Relaxed surfaces of Hf2ZrGe2 (P4/mbm)

Miller indices refer to the conventional cell with roughly a = 7.1 Å, c = 7.5 Å. A slab's termination, or an adsorbate's site, needn't be the most stable one. Unless it was free, the lattice is the bulk crystal's, which may come from another functional.

A (212) slab with Ge8Hf10 beyond the crystal's formula (40 Ge, 42 Hf and 16 Zr atoms), relaxed in r2SCAN:
98
Lattice="10.3238 0 0 -4.9383 15.1829 0 0 0 25.5254" pbc="T T F"
Ge 8.587 0.661 7.539
Ge 7.337 4.411 7.544
Ge 0.999 8.263 7.544
Ge -0.289 12.012 7.535
Zr 1.051 0.311 7.665
Hf 3.743 7.917 7.714
Ge 2.115 2.907 7.888
Ge 4.822 10.497 7.865
Zr -1.377 6.799 7.998
Hf 4.384 13.2 8.046
Hf 1.304 14.381 8.029
Hf 4.488 4.293 8.067
Hf 1.707 5.616 8.077
Ge 6.109 6.579 8.141
Hf -3.125 11.902 8.073
Ge -1.506 14.176 8.147
Hf 2.027 10.802 8.431
Hf -0.676 3.189 8.451
Hf 6.815 2.217 9.092
Hf -0.766 9.829 9.143
Hf 3.739 1.179 9.762
Zr 6.437 8.773 9.783
Ge 0.948 1.585 10.083
Ge -0.231 5.328 10.056
Ge 3.625 9.18 10.09
Ge 2.461 12.921 10.056
Zr 8.937 0.141 10.342
Hf 4.216 6.403 10.288
Hf 1.3 7.724 10.332
Hf -3.358 14.017 10.329
Zr 7.258 5.166 10.396
Hf -0.372 12.755 10.379
Ge 4.94 3.677 10.596
Ge -1.532 7.578 10.646
Ge -2.676 11.282 10.605
Ge 1.142 15.169 10.641
Hf 2.101 4.047 10.712
Zr 4.806 11.642 10.721
Hf -0.859 3.09 11.627
Hf 1.764 10.66 11.571
Zr 6.464 2.068 12.378
Ge 3.619 2.39 12.448
Ge 2.422 6.185 12.416
Hf -1.169 9.655 12.374
Ge 5.133 13.785 12.434
Ge 6.332 9.986 12.475
Hf 1.294 0.971 12.708
Zr 3.988 8.557 12.712
Hf -0.712 14.878 12.73
Hf -0.4 6.036 12.817
Hf 6.992 7.311 12.795
Zr 2.292 13.632 12.813
Ge 8.797 0.822 13.109
Ge 7.6 4.616 13.077
Zr 4.755 4.939 13.148
Ge 1.147 8.404 13.091
Ge -0.051 12.203 13.051
Hf -2.875 12.535 13.151
Hf 1.754 3.916 13.899
Hf 4.516 11.53 13.955
Hf 9.118 2.96 14.814
Zr 1.475 10.548 14.805
Ge 6.278 3.329 14.93
Ge 5.138 7.021 14.885
Ge -1.367 10.908 14.92
Ge -2.511 14.612 14.879
Zr 3.96 1.841 15.129
Hf 6.652 9.434 15.146
Hf 7.003 0.604 15.237
Zr 2.282 6.866 15.183
Hf -0.686 8.173 15.196
Hf 4.98 14.466 15.194
Ge -0.053 5.421 15.442
Ge 2.655 13.009 15.436
Ge 1.126 1.678 15.469
Ge 3.819 9.268 15.47
Zr -0.157 13.416 15.742
Hf 7.479 5.828 15.764
Hf 4.403 4.79 16.433
Hf -3.277 12.361 16.382
Hf 1.571 3.817 17.074
Hf 4.253 11.388 17.095
Ge 5.109 0.427 17.385
Hf 9.511 1.391 17.448
Ge -2.538 8.013 17.378
Zr 2.271 0.207 17.527
Hf 6.731 2.714 17.458
Hf 4.976 7.808 17.496
Hf 1.896 8.99 17.479
Hf -0.918 10.287 17.452
Ge -1.22 4.099 17.638
Ge 1.458 11.693 17.66
Hf 2.537 14.273 17.811
Zr -0.156 6.695 17.861
Ge 3.881 2.595 17.981
Ge 2.632 6.345 17.987
Ge 6.569 10.177 17.991
Ge 5.281 13.926 17.982

A (212) slab with Ge8Hf10 beyond the crystal's formula (40 Ge, 42 Hf and 16 Zr atoms), relaxed in r2SCAN:
98
Lattice="10.3238 0 0 -4.9383 15.1829 0 0 0 25.5254" pbc="T T F"
Ge 8.6 0.632 7.53
Ge 7.311 4.427 7.539
Ge 0.997 8.26 7.541
Ge -0.292 12.017 7.538
Hf 1.041 0.289 7.727
Hf 3.738 7.918 7.714
Ge 2.13 2.88 7.879
Ge 4.825 10.491 7.868
Zr -1.38 6.804 7.995
Hf 4.377 13.189 8.044
Hf 1.305 14.377 8.027
Hf 4.482 4.293 8.068
Hf 1.708 5.609 8.071
Ge 6.103 6.585 8.138
Hf -3.133 11.925 8.072
Ge -1.509 14.19 8.14
Zr -0.673 3.196 8.404
Hf 2.024 10.799 8.431
Hf 6.821 2.217 9.089
Hf -0.769 9.831 9.139
Hf 3.742 1.177 9.764
Zr 6.436 8.776 9.783
Ge 0.945 1.592 10.095
Ge -0.232 5.329 10.051
Ge 3.624 9.18 10.089
Ge 2.461 12.918 10.058
Zr 8.939 0.135 10.343
Hf 4.213 6.403 10.289
Hf 1.299 7.725 10.329
Hf -3.353 14.019 10.342
Zr 7.255 5.167 10.393
Hf -0.373 12.757 10.379
Ge 4.94 3.676 10.595
Ge -1.533 7.578 10.645
Ge -2.678 11.282 10.602
Ge 1.146 15.168 10.639
Hf 2.101 4.046 10.709
Zr 4.805 11.64 10.724
Hf -0.862 3.092 11.627
Hf 1.764 10.66 11.57
Zr 6.467 2.069 12.375
Ge 2.421 6.184 12.415
Hf -1.17 9.657 12.371
Ge 5.134 13.785 12.438
Ge 3.621 2.389 12.451
Ge 6.331 9.986 12.475
Hf 1.295 0.972 12.716
Zr 3.987 8.556 12.711
Hf -0.711 14.879 12.731
Hf -0.4 6.035 12.809
Hf 6.991 7.311 12.794
Zr 2.293 13.633 12.814
Ge 8.797 0.823 13.11
Ge 7.598 4.617 13.075
Ge 1.146 8.404 13.087
Ge -0.051 12.203 13.051
Zr 4.752 4.938 13.15
Hf -2.874 12.532 13.154
Hf 1.757 3.915 13.899
Hf 4.517 11.53 13.956
Hf 9.117 2.96 14.817
Zr 1.475 10.549 14.801
Ge 6.278 3.331 14.931
Ge 5.134 7.021 14.887
Ge -1.366 10.907 14.924
Ge -2.51 14.612 14.881
Zr 3.963 1.84 15.133
Hf 6.653 9.432 15.147
Hf 7.006 0.603 15.237
Zr 2.279 6.872 15.182
Hf -0.691 8.17 15.184
Hf 4.981 14.465 15.196
Ge -0.051 5.415 15.43
Ge 2.656 13.009 15.436
Ge 1.126 1.678 15.474
Ge 3.819 9.271 15.468
Zr -0.156 13.414 15.742
Hf 7.477 5.829 15.761
Hf 4.397 4.79 16.436
Hf -3.274 12.359 16.386
Zr 1.567 3.81 17.121
Hf 4.256 11.39 17.095
Ge 5.115 0.422 17.388
Ge -2.535 8 17.386
Zr 2.274 0.203 17.53
Hf 9.51 1.398 17.455
Hf 6.737 2.713 17.457
Hf 4.975 7.813 17.499
Hf 1.903 9 17.481
Hf -0.911 10.265 17.453
Ge -1.235 4.127 17.646
Ge 1.455 11.698 17.658
Hf -0.146 6.717 17.798
Hf 2.542 14.272 17.812
Ge 3.907 2.579 17.986
Ge 2.619 6.374 17.996
Ge 6.572 10.172 17.987
Ge 5.283 13.929 17.985

A (212) slab with Ge12Hf16 beyond the crystal's formula (40 Ge, 44 Hf and 14 Zr atoms), relaxed in r2SCAN:
98
Lattice="10.3238 0 0 -4.9383 15.1829 0 0 0 25.5254" pbc="T T F"
Ge 8.606 0.656 7.538
Ge 7.339 4.409 7.543
Ge 0.999 8.26 7.539
Ge -0.29 12.021 7.537
Hf 1.042 0.3 7.73
Hf 3.743 7.918 7.71
Ge 2.114 2.891 7.874
Ge 4.824 10.498 7.864
Zr -1.377 6.797 7.994
Hf 4.38 13.199 8.045
Hf 1.307 14.386 8.029
Hf 4.487 4.285 8.065
Hf 1.707 5.608 8.072
Ge 6.108 6.577 8.136
Hf -3.133 11.928 8.071
Ge -1.508 14.192 8.139
Hf -0.671 3.187 8.447
Hf 2.025 10.802 8.429
Hf 6.822 2.217 9.095
Hf -0.768 9.832 9.136
Hf 3.739 1.18 9.763
Zr 6.436 8.774 9.78
Ge 0.947 1.59 10.102
Ge -0.23 5.326 10.051
Ge 3.624 9.18 10.088
Ge 2.461 12.922 10.056
Zr 8.94 0.138 10.348
Hf 4.215 6.401 10.283
Hf 1.299 7.723 10.327
Hf -3.352 14.02 10.343
Zr 7.258 5.165 10.394
Hf -0.372 12.759 10.378
Ge 4.941 3.676 10.594
Ge -1.533 7.579 10.641
Ge -2.677 11.282 10.6
Ge 1.144 15.169 10.641
Hf 2.102 4.045 10.709
Zr 4.805 11.642 10.723
Hf -0.863 3.091 11.628
Hf 1.765 10.661 11.569
Zr 6.464 2.068 12.379
Ge 3.62 2.389 12.45
Ge 2.423 6.184 12.411
Hf -1.17 9.658 12.37
Ge 5.134 13.785 12.44
Ge 6.332 9.986 12.474
Hf 1.294 0.971 12.719
Zr 3.988 8.557 12.71
Hf -0.713 14.878 12.732
Hf -0.399 6.036 12.806
Hf 6.993 7.312 12.793
Zr 2.292 13.632 12.815
Ge 8.795 0.822 13.114
Ge 7.598 4.617 13.076
Zr 4.754 4.939 13.146
Ge 1.146 8.405 13.086
Ge -0.052 12.203 13.051
Hf -2.874 12.532 13.155
Hf 1.757 3.916 13.898
Hf 4.515 11.529 13.956
Hf 9.117 2.961 14.817
Zr 1.475 10.547 14.802
Ge 6.278 3.331 14.931
Ge 5.136 7.02 14.884
Ge -1.366 10.907 14.925
Ge -2.511 14.61 14.884
Zr 3.96 1.842 15.132
Hf 6.652 9.431 15.147
Hf 7.004 0.605 15.242
Zr 2.278 6.868 15.177
Hf -0.692 8.17 15.182
Hf 4.981 14.466 15.198
Ge -0.053 5.417 15.423
Ge 2.657 13.009 15.438
Ge 1.125 1.681 15.474
Ge 3.819 9.268 15.469
Zr -0.155 13.416 15.745
Hf 7.479 5.827 15.762
Hf 4.397 4.79 16.431
Hf -3.276 12.358 16.389
Hf 1.566 3.82 17.078
Hf 4.255 11.388 17.096
Ge 5.111 0.43 17.389
Ge -2.536 7.998 17.386
Zr 2.271 0.21 17.531
Hf 9.511 1.398 17.454
Hf 6.731 2.721 17.461
Hf 4.973 7.803 17.497
Hf 1.9 8.99 17.481
Hf -0.911 10.261 17.454
Ge -1.219 4.115 17.652
Ge 1.456 11.692 17.662
Hf -0.148 6.707 17.795
Hf 2.537 14.271 17.815
Ge 3.88 2.598 17.983
Ge 2.612 6.351 17.988
Ge 6.57 10.169 17.989
Ge 5.281 13.93 17.986

A (212) slab with Ge4Zr6 beyond the crystal's formula (40 Ge, 36 Hf and 24 Zr atoms), relaxed in r2SCAN:
100
Lattice="10.3238 0 0 -4.9383 15.1829 0 0 0 27.0596" pbc="T T F"
Zr 4.396 1.409 7.708
Ge 8.586 0.662 8.276
Ge 7.342 4.421 8.291
Ge 0.994 8.281 8.312
Ge -0.264 12.007 8.293
Zr 1.025 0.312 8.442
Zr 3.753 7.914 8.423
Ge 2.183 2.896 8.58
Ge 4.808 10.499 8.666
Hf 1.688 5.636 8.814
Zr -1.353 6.794 8.75
Zr -3.112 11.906 8.803
Hf 4.399 13.205 8.825
Ge -1.5 14.239 8.841
Hf 1.324 14.375 8.782
Hf 4.522 4.304 8.865
Ge 6.133 6.591 8.898
Zr -0.655 3.203 9.163
Hf 2.03 10.797 9.201
Hf 6.635 2.156 9.704
Hf -0.756 9.837 9.931
Zr 6.446 8.782 10.561
Hf 3.742 1.178 10.653
Ge -0.212 5.332 10.813
Ge 3.635 9.174 10.843
Ge 2.458 12.909 10.829
Ge 0.959 1.58 10.853
Zr 8.932 0.145 11.09
Zr 7.268 5.143 11.128
Hf 4.247 6.418 11.071
Hf 1.304 7.726 11.091
Hf -0.384 12.768 11.138
Hf -3.361 14.014 11.09
Ge 4.934 3.689 11.405
Ge -1.532 7.569 11.4
Ge -2.68 11.295 11.367
Ge 1.151 15.148 11.426
Hf 2.108 4.052 11.477
Zr 4.8 11.642 11.499
Hf 1.75 10.653 12.319
Hf -0.804 3.106 12.422
Zr 6.459 2.058 13.136
Hf -1.17 9.656 13.134
Ge 2.425 6.184 13.19
Ge 6.333 9.989 13.244
Ge 5.133 13.79 13.2
Ge 3.612 2.403 13.264
Hf 1.294 0.961 13.493
Hf 6.969 7.3 13.522
Zr 3.985 8.56 13.479
Hf -0.689 14.889 13.538
Hf -0.399 6.046 13.567
Zr 2.295 13.63 13.58
Ge 7.607 4.604 13.796
Ge -0.053 12.201 13.816
Ge 8.793 0.823 13.87
Zr 4.76 4.948 13.924
Ge 1.147 8.399 13.86
Hf -2.874 12.533 13.926
Hf 1.699 3.901 14.637
Hf 4.53 11.537 14.741
Hf 9.11 2.954 15.582
Ge 5.129 7.042 15.634
Zr 1.48 10.548 15.561
Ge 6.284 3.317 15.654
Ge -1.364 10.895 15.693
Ge -2.512 14.62 15.659
Zr 3.951 1.863 15.932
Hf 6.664 9.422 15.922
Hf 6.971 0.588 15.989
Zr 2.287 6.861 15.97
Hf -0.683 8.176 15.969
Hf 4.976 14.463 15.969
Ge 1.107 1.675 16.247
Ge -0.064 5.427 16.206
Ge 3.822 9.281 16.231
Ge 2.645 13.016 16.217
Hf 7.476 5.829 16.406
Zr -0.166 13.408 16.498
Hf -3.287 12.352 17.129
Hf 4.583 4.851 17.356
Zr 1.55 3.803 17.897
Hf 4.25 11.393 17.858
Ge 5.085 0.416 18.162
Hf 9.531 1.371 18.246
Hf 6.697 2.703 18.194
Ge -2.544 7.951 18.218
Hf 1.881 8.985 18.234
Zr 2.247 0.213 18.309
Hf 4.956 7.814 18.277
Zr -0.932 10.284 18.257
Ge 1.472 11.69 18.394
Ge -1.288 4.111 18.48
Zr -0.131 6.695 18.617
Zr 2.527 14.276 18.637
Ge 5.286 13.909 18.747
Ge 3.876 2.585 18.769
Ge 2.632 6.344 18.783
Ge 6.544 10.182 18.766
Zr 6.823 5.597 19.352

A (212) slab with Ge12Hf16 beyond the crystal's formula (40 Ge, 44 Hf and 14 Zr atoms), relaxed in r2SCAN:
98
Lattice="10.3238 0 0 -4.9383 15.1829 0 0 0 25.5254" pbc="T T F"
Ge 8.599 0.635 7.527
Ge 7.322 4.446 7.538
Ge 0.965 8.242 7.545
Ge -0.298 12.015 7.539
Hf 1.04 0.29 7.723
Hf 3.724 7.908 7.712
Ge 2.135 2.879 7.878
Ge 4.815 10.488 7.865
Hf -1.382 6.795 8.049
Hf 4.374 13.19 8.043
Hf 1.304 14.377 8.027
Hf 4.486 4.304 8.061
Hf 1.7 5.604 8.072
Ge 6.112 6.595 8.126
Hf -3.14 11.923 8.07
Ge -1.51 14.188 8.137
Zr -0.669 3.203 8.404
Hf 2.013 10.794 8.431
Hf 6.823 2.222 9.085
Hf -0.78 9.825 9.135
Hf 3.741 1.177 9.762
Zr 6.436 8.777 9.774
Ge 0.943 1.592 10.09
Ge -0.23 5.326 10.064
Ge 3.621 9.179 10.086
Ge 2.458 12.916 10.056
Zr 8.936 0.136 10.342
Hf 4.212 6.404 10.285
Hf 1.299 7.724 10.335
Hf -3.357 14.019 10.336
Zr 7.252 5.168 10.402
Hf -0.375 12.757 10.379
Ge 4.939 3.676 10.589
Ge -2.68 11.282 10.6
Ge 1.145 15.171 10.637
Hf 2.101 4.045 10.709
Ge -1.535 7.581 10.66
Zr 4.802 11.637 10.722
Hf -0.864 3.091 11.627
Hf 1.765 10.66 11.573
Zr 6.465 2.071 12.375
Ge 3.62 2.389 12.446
Ge 2.422 6.183 12.416
Hf -1.169 9.659 12.375
Ge 5.133 13.785 12.434
Ge 6.331 9.985 12.474
Hf 1.293 0.971 12.709
Zr 3.989 8.555 12.709
Hf -0.712 14.878 12.726
Hf -0.399 6.035 12.816
Hf 6.992 7.311 12.799
Zr 2.291 13.634 12.816
Ge 8.796 0.824 13.11
Ge 7.599 4.617 13.08
Ge 1.147 8.405 13.091
Ge -0.051 12.204 13.051
Zr 4.753 4.936 13.15
Hf -2.875 12.53 13.15
Hf 1.758 3.915 13.899
Hf 4.515 11.529 13.952
Hf 9.117 2.962 14.817
Zr 1.478 10.552 14.804
Ge 6.279 3.33 14.936
Ge 5.135 7.019 14.889
Ge -1.364 10.908 14.925
Ge -2.509 14.609 14.866
Zr 3.966 1.838 15.124
Hf 6.655 9.433 15.147
Hf 7.007 0.603 15.24
Zr 2.282 6.871 15.183
Hf -0.687 8.171 15.189
Hf 4.981 14.466 15.191
Ge -0.049 5.415 15.435
Ge 2.659 13.011 15.44
Ge 1.125 1.681 15.461
Ge 3.822 9.274 15.47
Hf 7.477 5.83 15.764
Zr -0.156 13.413 15.752
Hf 4.396 4.784 16.441
Hf -3.264 12.365 16.39
Zr 1.564 3.803 17.122
Hf 4.267 11.396 17.094
Ge 5.107 0.412 17.399
Ge -2.533 8.002 17.389
Hf 2.276 0.212 17.476
Hf 9.518 1.402 17.454
Hf 6.733 2.703 17.464
Hf 4.976 7.813 17.499
Hf 1.906 9 17.482
Hf -0.904 10.266 17.456
Ge -1.24 4.128 17.647
Ge 1.465 11.702 17.66
Hf -0.145 6.717 17.802
Hf 2.556 14.281 17.814
Ge 3.896 2.56 17.987
Ge 2.619 6.372 17.999
Ge 6.578 10.175 17.986
Ge 5.315 13.948 17.981

A (212) slab with Ge16Hf22 beyond the crystal's formula (40 Ge, 46 Hf and 12 Zr atoms), relaxed in r2SCAN:
98
Lattice="10.3238 0 0 -4.9383 15.1829 0 0 0 25.5254" pbc="T T F"
Ge 8.606 0.658 7.535
Ge 7.348 4.427 7.542
Ge 0.967 8.242 7.543
Ge -0.295 12.019 7.537
Hf 1.041 0.3 7.726
Hf 3.729 7.908 7.708
Ge 2.118 2.89 7.873
Ge 4.814 10.494 7.861
Hf -1.379 6.788 8.049
Hf 4.378 13.199 8.044
Hf 1.305 14.387 8.028
Hf 4.49 4.295 8.058
Hf 1.699 5.604 8.073
Ge 6.117 6.586 8.124
Hf -3.14 11.927 8.069
Ge -1.51 14.19 8.136
Hf -0.668 3.193 8.446
Hf 2.014 10.797 8.43
Hf 6.823 2.222 9.09
Hf -0.778 9.827 9.132
Hf 3.739 1.18 9.76
Zr 6.436 8.775 9.77
Ge 0.945 1.59 10.097
Ge -0.229 5.323 10.064
Ge 3.621 9.179 10.084
Ge 2.458 12.92 10.054
Zr 8.937 0.139 10.347
Hf 4.213 6.401 10.279
Hf 1.299 7.722 10.333
Hf -3.356 14.019 10.337
Zr 7.255 5.166 10.403
Hf -0.374 12.758 10.379
Ge 4.94 3.676 10.589
Ge -2.68 11.282 10.599
Ge 1.144 15.172 10.639
Hf 2.102 4.044 10.708
Ge -1.534 7.582 10.656
Zr 4.802 11.639 10.72
Hf -0.865 3.09 11.627
Hf 1.766 10.661 11.572
Zr 6.463 2.07 12.379
Ge 3.619 2.389 12.445
Ge 2.424 6.183 12.412
Hf -1.169 9.66 12.374
Ge 5.133 13.784 12.436
Ge 6.331 9.985 12.473
Hf 1.292 0.97 12.712
Zr 3.989 8.556 12.708
Hf -0.714 14.877 12.727
Hf -0.397 6.036 12.813
Hf 6.994 7.312 12.798
Zr 2.291 13.634 12.817
Ge 8.794 0.823 13.114
Ge 7.599 4.618 13.081
Zr 4.755 4.937 13.146
Ge 1.147 8.406 13.089
Ge -0.051 12.204 13.052
Hf -2.875 12.529 13.151
Hf 1.759 3.917 13.898
Hf 4.514 11.529 13.953
Hf 9.117 2.963 14.817
Zr 1.478 10.55 14.805
Ge 6.279 3.33 14.937
Ge 5.136 7.018 14.887
Ge -1.364 10.908 14.927
Ge -2.509 14.607 14.869
Zr 3.964 1.84 15.123
Hf 6.654 9.431 15.147
Hf 7.005 0.605 15.247
Zr 2.281 6.868 15.179
Hf -0.688 8.171 15.188
Hf 4.981 14.467 15.193
Ge -0.05 5.417 15.428
Ge 2.66 13.011 15.442
Ge 1.123 1.684 15.461
Ge 3.822 9.27 15.471
Hf 7.48 5.827 15.766
Zr -0.156 13.415 15.755
Hf 4.395 4.784 16.435
Hf -3.266 12.363 16.393
Hf 1.562 3.814 17.079
Hf 4.266 11.393 17.095
Ge 5.102 0.421 17.401
Ge -2.534 8 17.389
Hf 2.273 0.218 17.477
Hf 9.519 1.403 17.452
Hf 6.728 2.711 17.468
Hf 4.975 7.803 17.497
Hf 1.902 8.99 17.481
Hf -0.904 10.263 17.457
Ge -1.223 4.117 17.653
Ge 1.466 11.696 17.664
Hf -0.146 6.707 17.799
Hf 2.551 14.281 17.817
Ge 3.87 2.58 17.983
Ge 2.613 6.349 17.99
Ge 6.575 10.171 17.988
Ge 5.313 13.948 17.982

A (212) slab with Ge2Zr3 beyond the crystal's formula (40 Ge, 38 Hf and 22 Zr atoms), relaxed in r2SCAN:
100
Lattice="10.3238 0 0 -4.9383 15.1829 0 0 0 27.0596" pbc="T T F"
Zr 4.392 1.412 7.706
Ge 8.586 0.66 8.274
Ge 7.341 4.429 8.292
Ge 1.012 8.273 8.309
Ge -0.262 12.007 8.292
Zr 1.025 0.312 8.44
Hf 3.745 7.905 8.486
Ge 2.182 2.898 8.58
Ge 4.807 10.484 8.65
Hf 1.685 5.635 8.815
Zr -1.352 6.799 8.75
Zr -3.113 11.9 8.8
Hf 4.398 13.197 8.821
Ge -1.5 14.238 8.837
Hf 1.324 14.376 8.778
Hf 4.516 4.319 8.864
Ge 6.129 6.603 8.89
Zr -0.658 3.202 9.162
Hf 2.035 10.795 9.198
Hf 6.634 2.16 9.7
Hf -0.75 9.837 9.93
Zr 6.447 8.782 10.562
Hf 3.741 1.179 10.65
Ge -0.214 5.332 10.813
Ge 2.459 12.907 10.824
Ge 0.958 1.579 10.851
Ge 3.634 9.179 10.862
Zr 8.931 0.144 11.085
Zr 7.266 5.148 11.127
Hf 4.25 6.42 11.082
Hf 1.308 7.724 11.095
Hf -0.383 12.768 11.135
Hf -3.361 14.012 11.086
Ge 4.933 3.69 11.403
Ge -1.53 7.57 11.401
Ge -2.679 11.293 11.365
Ge 1.15 15.15 11.421
Hf 2.107 4.053 11.48
Zr 4.801 11.641 11.496
Hf 1.748 10.654 12.321
Hf -0.806 3.106 12.42
Zr 6.457 2.06 13.132
Hf -1.169 9.656 13.135
Ge 2.426 6.184 13.195
Ge 6.335 9.988 13.244
Ge 5.133 13.79 13.196
Ge 3.612 2.402 13.264
Hf 1.293 0.961 13.491
Hf 6.97 7.301 13.525
Zr 3.986 8.56 13.489
Hf -0.69 14.888 13.534
Hf -0.399 6.046 13.569
Zr 2.295 13.63 13.57
Ge 7.607 4.604 13.795
Ge -0.055 12.201 13.815
Ge 8.793 0.823 13.864
Zr 4.761 4.946 13.928
Ge 1.147 8.4 13.864
Hf -2.875 12.533 13.925
Hf 1.7 3.901 14.64
Hf 4.532 11.536 14.739
Hf 9.112 2.954 15.58
Ge 5.13 7.04 15.638
Zr 1.479 10.549 15.564
Ge 6.285 3.316 15.657
Ge -1.365 10.896 15.694
Ge -2.514 14.619 15.659
Zr 3.952 1.859 15.933
Hf 6.663 9.422 15.924
Hf 6.968 0.587 15.977
Zr 2.288 6.863 15.974
Hf -0.683 8.177 15.973
Hf 4.972 14.466 15.965
Ge 1.108 1.674 16.247
Ge -0.063 5.427 16.209
Ge 3.821 9.283 16.236
Ge 2.646 13.011 16.197
Hf 7.477 5.827 16.409
Zr -0.167 13.407 16.498
Hf -3.293 12.353 17.129
Hf 4.585 4.846 17.36
Zr 1.553 3.805 17.897
Hf 4.245 11.395 17.862
Ge 5.089 0.404 18.17
Hf 9.534 1.372 18.245
Hf 6.702 2.688 18.195
Ge -2.543 7.952 18.222
Hf 1.882 8.992 18.239
Zr 2.246 0.207 18.309
Hf 4.956 7.814 18.281
Zr -0.931 10.29 18.259
Ge 1.473 11.705 18.409
Ge -1.288 4.109 18.48
Zr -0.13 6.694 18.62
Hf 2.535 14.284 18.573
Ge 3.878 2.577 18.768
Ge 2.633 6.346 18.786
Ge 6.542 10.183 18.767
Ge 5.268 13.917 18.75
Zr 6.826 5.594 19.353

A (212) slab (40 Ge, 40 Hf and 20 Zr atoms), relaxed in r2SCAN:
100
Lattice="10.3238 0 0 -4.9383 15.1829 0 0 0 27.0596" pbc="T T F"
Hf 4.404 1.42 7.764
Ge 8.591 0.662 8.275
Ge 7.351 4.435 8.292
Ge 1.014 8.273 8.307
Ge -0.26 12.006 8.291
Zr 1.024 0.311 8.445
Hf 3.749 7.909 8.485
Ge 2.186 2.893 8.577
Zr -1.347 6.799 8.749
Ge 4.81 10.487 8.65
Hf 1.688 5.635 8.814
Zr -3.111 11.906 8.803
Hf 4.395 13.2 8.82
Ge -1.501 14.243 8.836
Hf 1.325 14.377 8.77
Hf 4.526 4.314 8.854
Ge 6.131 6.603 8.887
Zr -0.656 3.201 9.163
Hf 2.037 10.795 9.196
Hf 6.631 2.16 9.69
Hf -0.749 9.839 9.93
Zr 6.447 8.782 10.56
Hf 3.738 1.175 10.673
Ge -0.211 5.332 10.812
Ge 2.457 12.909 10.822
Ge 0.957 1.578 10.856
Ge 3.635 9.179 10.861
Zr 8.93 0.145 11.087
Zr 7.268 5.146 11.125
Hf 4.25 6.417 11.076
Hf 1.31 7.723 11.093
Hf -0.385 12.768 11.133
Hf -3.362 14.012 11.092
Ge 4.934 3.69 11.4
Ge -1.53 7.57 11.398
Ge -2.68 11.293 11.366
Ge 1.152 15.15 11.421
Hf 2.108 4.05 11.478
Zr 4.8 11.642 11.496
Hf 1.747 10.654 12.318
Hf -0.803 3.107 12.422
Zr 6.455 2.06 13.132
Hf -1.168 9.656 13.133
Ge 2.428 6.182 13.193
Ge 6.335 9.988 13.245
Ge 5.132 13.79 13.198
Ge 3.611 2.404 13.268
Hf 1.291 0.96 13.495
Hf 6.971 7.301 13.526
Zr 3.986 8.559 13.488
Hf -0.691 14.889 13.534
Hf -0.397 6.047 13.565
Zr 2.294 13.63 13.572
Ge 7.608 4.602 13.792
Ge -0.055 12.202 13.814
Ge 8.791 0.824 13.867
Zr 4.763 4.947 13.928
Ge 1.148 8.4 13.862
Hf -2.875 12.533 13.926
Hf 1.697 3.9 14.638
Hf 4.533 11.535 14.741
Hf 9.11 2.956 15.582
Ge 5.128 7.04 15.639
Zr 1.48 10.548 15.564
Ge 6.284 3.316 15.659
Ge -1.364 10.896 15.694
Ge -2.514 14.619 15.662
Zr 3.95 1.861 15.934
Hf 6.665 9.421 15.927
Hf 6.969 0.59 15.984
Zr 2.289 6.862 15.972
Hf -0.682 8.177 15.967
Hf 4.97 14.466 15.967
Ge 1.106 1.675 16.248
Ge -0.062 5.429 16.204
Ge 3.823 9.28 16.238
Ge 2.645 13.011 16.198
Hf 7.48 5.832 16.386
Zr -0.167 13.407 16.5
Hf -3.295 12.351 17.13
Hf 4.588 4.847 17.37
Zr 1.551 3.806 17.896
Hf 4.243 11.394 17.864
Ge 5.087 0.404 18.173
Hf 9.53 1.371 18.245
Hf 6.693 2.693 18.205
Ge -2.543 7.946 18.223
Hf 1.885 8.99 18.239
Zr 2.242 0.208 18.31
Hf 4.955 7.813 18.29
Zr -0.933 10.284 18.257
Ge 1.47 11.703 18.409
Ge -1.291 4.113 18.483
Zr -0.129 6.695 18.615
Hf 2.532 14.281 18.575
Ge 3.868 2.572 18.768
Ge 2.627 6.345 18.785
Ge 6.541 10.183 18.769
Ge 5.266 13.917 18.753
Hf 6.814 5.587 19.295
